Relaxed structures from a DFT study of C on Ga's site at the As core of the 90° Shockley partial in GaAs (F-43m)

They can include metastable forms and reference structures, such as a clean host or a free molecule. Learned potentials proposed many of the starting structures, and made any amorphous part.

The defect in the dipole's cell (As288CGa287, charge -1), relaxed in r2SCAN:
576
Lattice="19.6274 -19.6999 0.0151 21.968 19.6999 -0.0305 0 0 16.0337" pbc="T T T"
As 20.445 -16.826 0.036
Ga 22.73 -15.997 0.028
As 15.687 -13.532 0.022
As 22.63 -13.538 0.016
Ga 18.008 -12.709 0.02
Ga 24.909 -12.68 0.006
As 10.984 -10.259 0.026
As 17.98 -10.246 0.012
Ga 20.3 -9.429 0.005
As 27.199 -6.993 0
Ga 8.597 -6.121 0.024
Ga 15.706 -6.135 0.004
As 36.228 -3.779 -0.011
As 8.505 -3.663 0.026
As 15.826 -3.676 -0.001
As 29.572 -3.738 -0.003
Ga 3.818 -2.874 0.034
Ga 18.183 -2.861 0
As 18.523 -0.416 0.001
As 38.248 -0.433 -0.01
As 35.457 2.819 0.016
As 21.137 2.878 -0.007
As 14.358 3.013 -0.008
Ga 30.609 3.581 0.031
Ga 37.766 3.706 0.008
Ga 16.64 3.763 -0.004
As 30.61 6.078 0.007
As 16.707 6.199 -0.002
As 23.582 6.161 -0.006
Ga 32.944 6.947 0
Ga 19.001 7.003 -0.005
Ga 25.919 6.961 -0.006
As 19.015 9.45 0.001
As 25.949 9.425 -0.002
Ga 14.416 10.226 -0.002
Ga 21.319 10.265 -0.003
Ga 28.277 10.25 0.006
As 14.331 12.657 -0.006
As 21.275 12.716 0.004
As 28.247 12.717 -0.001
Ga 23.583 13.536 0.001
As 23.482 15.99 0.002
Ga 18.857 16.803 -0.004
As 3.488 -0.419 0.111
Ga 1.16 0.417 0.075
Ga 7.913 0.396 0.067
Ga 31.89 -3.009 0.158
Ga 13.885 0.63 0.272
As 32.448 -0.626 0.615
Ga 11.644 0.615 1.307
As 34.692 -0.603 1.781
As 30.588 -7.069 1.943
As 12.242 -3.567 1.858
As 28.765 -0.475 1.895
Ga 24.322 0.423 1.927
As 10.971 2.938 1.898
Ga 8.7 7.009 1.946
As 16.987 -16.82 2.037
Ga 19.289 -15.99 2.036
As 19.172 -13.535 2.024
As 26.046 -13.509 1.993
Ga 14.475 -12.749 2.026
Ga 21.476 -12.717 2.017
As 14.472 -10.263 2.016
As 21.441 -10.26 2.01
As 28.304 -10.26 1.986
Ga 30.605 -9.49 1.984
Ga 9.822 -9.396 2.033
Ga 16.806 -9.432 2.018
Ga 23.74 -9.434 2.007
As 16.854 -6.961 2.017
As 23.773 -6.981 2
As 9.833 -6.901 2.023
Ga 26.07 -6.165 2.001
Ga 12.184 -6.051 1.95
Ga 19.195 -6.15 2.002
As 5.03 -3.679 2.043
As 19.303 -3.689 2.012
As 26.163 -3.714 1.983
Ga 35.105 -3.015 2.008
Ga 21.637 -2.856 1.993
Ga 28.466 -2.924 1.993
Ga 14.682 -2.799 1.984
As 21.964 -0.409 1.979
Ga 17.494 0.422 2.032
Ga 39.276 0.423 2.016
As 4.244 2.867 2.016
As 17.712 2.881 2.003
As 24.639 2.867 1.975
Ga 27.026 3.636 1.975
Ga 34.161 3.561 2.009
Ga 6.494 3.749 1.969
Ga 20.017 3.708 2.002
Ga 13.203 3.851 1.958
As 27.098 6.114 1.987
As 34.106 6.067 2
As 20.121 6.165 2.003
As 13.252 6.279 1.978
Ga 29.446 6.927 2.02
Ga 15.564 7.004 1.997
Ga 22.436 6.986 2.001
As 15.563 9.438 2.005
As 22.467 9.444 2.006
As 29.468 9.419 2.007
Ga 17.854 10.262 2.002
Ga 24.788 10.259 2.005
As 17.785 12.707 1.996
As 24.756 12.721 2.009
Ga 20.086 13.528 1.997
Ga 27.078 13.558 2.011
As 19.997 15.979 2.006
Ga 22.282 16.812 2.001
As 21.968 19.27 2.013
Ga 32.875 -6.302 2.076
Ga 7.349 -2.798 2.076
As 15.205 -0.385 2.065
Ga 4.67 0.418 2.095
As 31.71 2.757 2.092
As 32.859 -3.883 2.178
As 7.05 -0.341 2.219
Ga 31.038 0.367 2.323
As 11.755 -0.357 3.636
Ga 11.192 -2.749 3.918
Ga 27.667 0.374 3.903
Ga 9.859 3.802 3.928
As 9.845 6.234 3.94
As 20.44 -16.83 4.039
Ga 22.73 -16.002 4.035
As 15.677 -13.548 4.028
As 22.616 -13.55 4.022
Ga 17.997 -12.723 4.026
Ga 24.905 -12.728 4.011
As 10.988 -10.266 4.031
As 17.972 -10.261 4.019
As 24.861 -10.281 4.007
Ga 27.152 -9.482 3.993
Ga 13.311 -9.39 4.013
Ga 20.289 -9.443 4.014
As 27.156 -7.05 3.995
As 20.329 -6.984 4.01
As 13.336 -6.899 3.989
Ga 29.458 -6.324 3.994
Ga 22.636 -6.152 4.002
Ga 15.696 -6.106 4.024
Ga 8.677 -6.01 4.035
As 29.46 -3.918 3.972
As 22.751 -3.698 3.993
As 15.78 -3.638 4.032
As 8.704 -3.5 4.041
Ga 3.782 -2.885 4.034
Ga 25.062 -2.871 3.981
Ga 18.161 -2.845 4.017
As 3.444 -0.428 4.037
As 25.35 -0.424 3.964
As 38.073 -0.43 3.957
Ga 1.119 0.41 4.03
Ga 14.047 0.42 4.048
Ga 20.866 0.422 4.018
Ga 35.681 0.4 3.975
As 28.158 2.806 4.008
As 14.273 2.905 3.956
As 21.155 2.873 3.998
As 35.414 2.851 4.009
As 7.578 2.995 3.997
Ga 16.573 3.703 3.998
Ga 23.493 3.696 3.989
Ga 37.75 3.69 4
As 16.666 6.16 4.007
As 23.599 6.158 3.996
Ga 32.948 6.937 4.013
Ga 12.129 7.037 3.996
Ga 18.969 6.981 4.004
Ga 25.939 6.963 3.996
As 18.988 9.436 4.01
As 25.975 9.438 4.001
As 12.116 9.463 3.999
Ga 14.428 10.208 4.025
Ga 21.295 10.257 4.007
Ga 28.307 10.284 4.009
As 21.238 12.711 4.01
As 28.31 12.772 4.005
Ga 16.657 13.51 4.023
Ga 23.552 13.526 4.006
As 23.451 15.981 4.007
Ga 18.832 16.82 4.003
As 36.205 -3.743 4.054
As 18.518 -0.401 4.073
Ga 30.579 3.606 4.092
As 30.6 6.093 4.052
As 14.393 12.628 4.056
Ga 31.681 -3.041 4.164
Ga 8.081 0.607 4.302
As 31.158 -0.644 4.58
Ga 10.317 0.604 5.336
As 28.885 -0.641 5.757
Ga 28.406 -3.03 5.949
As 10.945 2.931 5.91
As 16.954 -16.829 6.043
Ga 19.265 -16.006 6.039
As 19.158 -13.546 6.034
As 26.041 -13.51 6.027
Ga 14.51 -12.708 6.035
Ga 21.464 -12.73 6.028
As 21.428 -10.272 6.022
As 28.302 -10.267 5.994
As 14.491 -10.237 6.015
Ga 30.597 -9.469 6.025
Ga 9.824 -9.404 6.037
Ga 16.821 -9.424 6.025
Ga 23.726 -9.449 6.008
As 16.869 -6.962 6.019
As 23.752 -6.999 6.008
As 9.834 -6.91 6.035
Ga 19.206 -6.15 6.024
Ga 26.049 -6.199 5.991
Ga 12.181 -6.055 6.013
As 26.109 -3.757 5.99
As 5.003 -3.708 6.025
As 19.317 -3.694 6.009
As 12.23 -3.565 6.01
Ga 21.65 -2.864 6.005
Ga 35.035 -2.892 6.044
Ga 7.308 -2.818 6.022
As 21.982 -0.418 6.012
As 34.724 -0.443 6.02
Ga 24.303 0.429 5.99
Ga 39.215 0.409 5.996
As 4.236 2.87 6.026
As 17.691 2.875 6.005
As 24.625 2.872 6.001
Ga 6.498 3.749 6.025
Ga 13.225 3.749 5.977
Ga 20.011 3.694 5.997
Ga 26.996 3.663 6
As 27.088 6.132 6.012
As 34.158 6.145 6.02
As 13.239 6.209 6.004
As 20.118 6.155 6.002
Ga 8.703 6.997 5.959
Ga 15.544 6.984 6.017
Ga 22.435 6.974 5.999
Ga 29.433 6.952 6.042
As 15.552 9.425 6.039
As 22.464 9.433 6.003
As 29.463 9.434 6.022
Ga 24.785 10.245 6.003
Ga 17.846 10.257 6.019
As 17.779 12.704 6.041
As 24.746 12.706 6.001
Ga 20.077 13.54 6.019
Ga 27.065 13.536 6
As 19.988 15.994 6.013
Ga 22.275 16.823 6.009
As 21.959 19.282 5.999
As 30.575 -7.052 6.07
Ga 32.87 -6.278 6.071
As 32.836 -3.863 6.114
Ga 14.638 -2.773 6.057
As 6.758 -0.406 6.102
Ga 4.478 0.406 6.068
Ga 17.319 0.429 6.068
As 31.895 2.839 6.097
Ga 34.235 3.676 6.052
As 14.925 -0.319 6.194
Ga 32.403 0.434 6.336
As 10.204 -0.388 7.641
Ga 10.816 -2.777 7.918
As 25.487 -0.427 7.94
Ga 27.902 0.347 7.89
Ga 9.875 3.774 7.928
As 20.432 -16.831 8.044
Ga 22.719 -16.005 8.038
As 15.682 -13.539 8.043
As 22.619 -13.548 8.031
Ga 18.001 -12.713 8.042
Ga 24.897 -12.694 8.017
As 10.986 -10.265 8.046
As 24.862 -10.254 8.015
As 17.978 -10.249 8.035
Ga 27.158 -9.467 7.993
Ga 13.317 -9.421 8.024
Ga 20.298 -9.432 8.031
As 20.358 -6.972 8.038
As 27.161 -7.032 7.998
As 13.36 -6.945 7.997
Ga 8.598 -6.123 8.039
Ga 15.708 -6.136 8.021
Ga 22.687 -6.15 8.039
As 29.483 -3.827 7.985
As 8.506 -3.665 8.041
As 15.829 -3.677 8.013
As 22.763 -3.691 8.017
As 36.176 -3.726 8.048
Ga 3.812 -2.872 8.041
Ga 18.187 -2.862 8.016
Ga 25.077 -2.858 7.995
As 18.527 -0.417 8.012
As 38.163 -0.428 8.026
Ga 20.848 0.426 7.994
As 28.196 2.804 7.984
As 35.437 2.811 8.039
As 7.634 2.88 8.006
As 21.139 2.875 8.006
As 14.358 3.014 8.003
Ga 23.476 3.702 8.003
Ga 37.741 3.695 8.03
Ga 16.64 3.763 8.011
As 30.608 6.081 8.041
As 9.84 6.211 7.96
As 16.707 6.198 8.014
As 23.584 6.158 8.008
Ga 32.948 6.937 8.032
Ga 12.118 7.039 8.014
Ga 19.001 7.004 8.008
Ga 25.921 6.959 8.014
As 25.95 9.423 8.014
As 12.095 9.492 8.044
As 19.015 9.451 8.013
Ga 14.409 10.241 8.045
Ga 28.278 10.248 8.026
Ga 21.317 10.269 8.008
As 21.27 12.721 8.008
As 28.247 12.715 8.014
Ga 16.61 13.533 8.047
Ga 23.578 13.539 8.007
As 23.475 15.994 8.006
Ga 18.818 16.818 8.018
Ga 29.433 -6.232 8.099
Ga 31.744 -3.001 8.107
As 3.462 -0.42 8.107
Ga 35.805 0.335 8.101
Ga 1.121 0.409 8.054
Ga 7.914 0.396 8.081
Ga 30.601 3.586 8.082
As 14.313 12.673 8.111
Ga 13.884 0.63 8.283
As 32.185 -0.687 8.417
Ga 11.644 0.612 9.323
As 12.241 -3.569 9.873
Ga 24.312 0.42 9.946
As 10.972 2.935 9.914
Ga 19.284 -15.99 10.049
As 19.179 -13.532 10.042
As 26.047 -13.505 10.007
Ga 14.472 -12.754 10.049
Ga 21.483 -12.713 10.036
As 14.471 -10.266 10.035
As 21.454 -10.255 10.033
As 28.302 -10.267 9.992
Ga 16.804 -9.432 10.038
Ga 23.756 -9.428 10.029
As 16.849 -6.961 10.04
As 9.831 -6.904 10.039
Ga 26.161 -6.157 10.029
Ga 12.18 -6.053 9.966
Ga 19.187 -6.148 10.031
As 19.301 -3.687 10.033
As 26.145 -3.719 10.012
Ga 28.466 -3.037 10.018
Ga 21.635 -2.852 10.015
Ga 14.681 -2.803 9.997
As 28.756 -0.562 9.977
As 21.955 -0.406 10.001
Ga 17.494 0.418 10.043
Ga 39.297 0.417 10.016
As 4.242 2.87 10.027
As 17.714 2.876 10.015
As 24.636 2.865 9.997
Ga 27.021 3.639 10.004
Ga 20.017 3.705 10.013
Ga 6.493 3.751 9.985
Ga 13.211 3.83 9.981
As 34.109 6.048 10.029
As 27.095 6.116 10.012
As 20.125 6.161 10.012
As 13.27 6.252 10.01
Ga 29.446 6.924 10.049
Ga 8.705 6.999 9.962
Ga 15.575 6.999 10.02
Ga 22.438 6.987 10.013
As 15.578 9.434 10.028
As 22.47 9.445 10.015
As 29.467 9.417 10.03
Ga 17.867 10.262 10.018
Ga 24.789 10.264 10.016
As 17.816 12.707 10.015
As 24.758 12.726 10.016
Ga 20.108 13.536 10.012
Ga 27.079 13.562 10.022
As 20.003 15.982 10.008
Ga 22.285 16.816 10.008
As 21.987 19.274 10.017
As 16.985 -16.824 10.052
Ga 9.821 -9.399 10.052
Ga 30.571 -9.438 10.09
As 23.84 -6.98 10.056
As 32.854 -3.791 10.137
As 5.028 -3.676 10.053
Ga 7.347 -2.797 10.088
Ga 35.098 -2.813 10.06
As 15.205 -0.391 10.074
As 34.628 -0.434 10.082
Ga 4.659 0.419 10.095
As 31.728 2.707 10.112
Ga 34.185 3.53 10.058
Ga 32.819 -6.201 10.172
As 7.042 -0.341 10.227
As 30.448 -6.957 10.298
Ga 31.055 0.297 10.285
As 11.755 -0.36 11.651
Ga 11.19 -2.751 11.934
Ga 27.636 0.356 11.907
Ga 35.955 0.383 11.91
Ga 9.86 3.797 11.944
Ga 22.745 -15.981 12.049
As 15.696 -13.535 12.047
As 22.648 -13.518 12.038
Ga 18.01 -12.711 12.043
Ga 24.943 -12.681 12.027
As 10.984 -10.272 12.05
As 17.982 -10.251 12.037
As 24.929 -10.209 12.025
Ga 13.306 -9.393 12.029
Ga 20.299 -9.434 12.032
Ga 27.252 -9.425 12.01
As 20.344 -6.978 12.029
As 13.327 -6.901 12.006
As 27.491 -6.933 12.015
C 29.466 -6.27 12.016
Ga 15.684 -6.106 12.041
Ga 22.657 -6.149 12.023
Ga 8.674 -6.008 12.05
As 29.481 -4.206 12.011
As 22.749 -3.696 12.018
As 36.241 -3.735 12.024
As 15.774 -3.638 12.049
Ga 3.787 -2.883 12.046
Ga 25.057 -2.871 12.01
Ga 18.154 -2.843 12.033
As 3.459 -0.425 12.048
As 25.325 -0.427 11.991
Ga 1.145 0.425 12.034
Ga 20.853 0.428 12.034
As 28.159 2.784 12.026
As 14.282 2.882 11.971
As 21.149 2.877 12.015
As 7.576 2.996 12.013
Ga 16.578 3.692 12.014
Ga 23.486 3.701 12.004
Ga 37.765 3.705 12.023
As 16.68 6.148 12.02
As 9.849 6.23 11.958
As 23.596 6.162 12.012
Ga 32.948 6.928 12.029
Ga 12.139 7.011 12.015
Ga 18.98 6.973 12.016
Ga 25.933 6.974 12.011
As 12.142 9.44 12.017
As 19.006 9.425 12.017
As 25.971 9.447 12.016
Ga 14.445 10.221 12.036
Ga 21.308 10.255 12.02
Ga 28.305 10.29 12.025
As 21.263 12.709 12.019
As 28.306 12.777 12.021
Ga 16.699 13.528 12.027
Ga 23.569 13.529 12.019
As 23.458 15.983 12.016
Ga 18.876 16.822 12.024
As 20.454 -16.814 12.053
As 8.7 -3.498 12.055
As 18.508 -0.399 12.09
As 38.279 -0.425 12.054
Ga 14.051 0.405 12.063
As 35.467 2.83 12.051
Ga 30.594 3.559 12.1
As 30.606 6.062 12.072
As 14.43 12.65 12.056
Ga 31.69 -3.132 12.169
Ga 8.075 0.606 12.314
As 31.195 -0.723 12.63
Ga 10.312 0.599 13.35
As 28.889 -0.709 13.711
As 30.451 -6.939 13.758
As 34.888 -0.453 13.937
As 10.944 2.925 13.926
As 19.179 -13.531 14.05
As 26.046 -13.501 14.046
Ga 14.51 -12.711 14.045
Ga 21.484 -12.714 14.043
As 21.452 -10.256 14.034
As 28.307 -10.269 14.023
As 14.488 -10.238 14.031
Ga 16.819 -9.422 14.038
Ga 23.754 -9.431 14.023
Ga 30.57 -9.422 13.96
As 16.861 -6.961 14.031
As 23.836 -6.986 13.992
Ga 26.159 -6.175 14
Ga 32.843 -6.243 14.003
Ga 12.176 -6.054 14.029
Ga 19.195 -6.148 14.03
As 5.002 -3.705 14.043
As 19.308 -3.692 14.025
As 26.127 -3.746 14.017
As 12.227 -3.565 14.027
Ga 28.447 -3.11 13.968
Ga 21.64 -2.858 14.022
Ga 35.121 -2.907 14.021
Ga 7.307 -2.817 14.04
As 21.962 -0.412 14.029
Ga 24.276 0.438 14.005
Ga 39.37 0.431 14.038
As 4.237 2.877 14.043
As 17.691 2.873 14.025
As 24.618 2.879 14.015
Ga 13.231 3.723 13.988
Ga 20.01 3.695 14.017
Ga 26.988 3.674 13.998
Ga 34.259 3.666 14.047
Ga 6.499 3.754 14.041
As 27.083 6.14 14.02
As 34.157 6.137 14.037
As 13.257 6.175 14.005
As 20.119 6.155 14.022
Ga 29.433 6.949 14.047
Ga 8.71 6.989 13.979
Ga 15.556 6.973 14.023
Ga 22.435 6.976 14.017
As 15.572 9.415 14.038
As 22.466 9.434 14.023
As 29.461 9.433 14.034
Ga 17.867 10.239 14.023
Ga 24.786 10.249 14.022
As 17.83 12.683 14.023
As 24.748 12.709 14.023
Ga 20.118 13.53 14.032
Ga 27.066 13.54 14.02
As 20.022 15.981 14.029
Ga 22.304 16.822 14.031
As 22.065 19.288 14.045
As 16.986 -16.82 14.065
Ga 19.288 -15.99 14.061
Ga 9.82 -9.402 14.05
As 9.829 -6.907 14.052
As 32.897 -3.831 14.135
Ga 14.635 -2.774 14.076
As 6.758 -0.404 14.12
Ga 4.479 0.41 14.088
Ga 17.315 0.428 14.088
As 31.927 2.767 14.111
As 14.923 -0.322 14.216
Ga 32.61 0.367 14.327
As 10.203 -0.387 15.659
Ga 27.879 0.361 15.845
Ga 10.815 -2.776 15.936
As 25.476 -0.424 15.937
Ga 35.936 0.374 15.948
Ga 9.875 3.772 15.945
As 24.88 -10.235 16.034
Ga 13.317 -9.419 16.038
Ga 27.18 -9.439 16.025
As 20.359 -6.97 16.026
As 13.358 -6.943 16.013
Ga 29.478 -6.173 15.957
Ga 22.687 -6.148 16.009
As 22.762 -3.69 16.023
Ga 25.075 -2.857 16.019
Ga 20.842 0.429 16.017
As 28.196 2.811 15.965
As 7.632 2.88 16.022
Ga 23.473 3.706 16.019
As 9.841 6.21 15.979
Ga 12.12 7.033 15.978
As 12.101 9.486 15.966
Ga 16.64 13.485 15.997
